Relaxed crystal structures

CoGa4Al (I4/mcm), relaxed in PBEsol:
{"group": "I4/mcm", "cell": {"a": 6.215, "c": 9.438}, "sites": [["Co", "4a", 0, 0, 0.25], ["Ga", "16l", 0.1548, 0.6548, 0.1433], ["Al", "4c", 0, 0, 0]]}
